Computed properties of HfZr2PbO8 (I-42m)

HfZr2PbO8 was modelled from Zr3PbO8 (I-42m; itself a constructed crystal) by replacing 33.3% of the Zr by Hf in an ordered pattern.

Method
Our DFT code relaxed the cell in r2SCAN, with our DFT code's soft PAW datasets, plane waves to 500 eV, Gaussian smearing of 0.02 eV. That geometry also served for the hybrid HSE06 (our DFT code). A copy was also relaxed with PBEsol (our DFT code).

Computing times, on virtual CPUs of a shared AMD EPYC server
Method | k-points | One run
r2SCAN (our DFT code) | 6×6×6 | 70 s on 1 CPU
PBEsol (our DFT code) | 6×6×6 | 40 s on 1 CPU
mBJ (VASP) | 6×6×6 | not given
HISS+SOC (our DFT code) | 4×4×4 | 2.6 min on 6 CPUs
HSE06 (our DFT code) | 4×4×4 | 52 s on 2 CPUs
One run is the wall time to compute the 12-atom cell from scratch, at fixed geometry with those k-points, plus any analysis of its bands, orbitals and charges, which differs between methods.

Spin-orbit coupling is left out of the properties listed below, though the crystal holds Pb. A static permittivity above about 25 can be sensitive to the pseudopotential for Hf. Programs then differ by 10 to 40%, and two that agree can share an error.

Structure
The crystal is tetragonal (I-42m). Its primitive cell in extended XYZ format, in Å:
12
Lattice="-2.5681 2.5681 5.3112 2.5681 -2.5681 5.3112 2.5681 2.5681 -5.3112" pbc="T T T"
O 1.164 -1.164 3.647
O 1.404 1.404 1.664
O -1.164 1.164 3.647
O 1.164 1.164 6.975
O -1.294 1.294 6.349
O 1.294 1.294 4.273
O 1.294 -1.294 6.349
O 1.275 1.275 -1.038
Hf 0 0 5.311
Zr 2.568 0 2.656
Zr 0 2.568 2.656
Pb 0 0 0

Properties
Property | r2SCAN | HSE06 | PBEsol
Band gap (eV) | 2.66 | 3.58 | 2.15
Formation energy (eV/atom) | −3.017 | n/a | −2.826
Volume per atom (Å³) | 11.68 | n/a | 11.53
Mean static permittivity | 72.9 | n/a | 67.2
Bulk modulus (GPa) | n/a | n/a | 184

In r2SCAN the gap is nearly direct; the valence edge is mainly O p; the conduction edge is mainly O p and Pb s.

Stability
At 0 K, r2SCAN finds no imaginary vibration at the zone centre, though the machine-learned potential SevenNet-l3i5 finds a vibration that is very soft or unstable.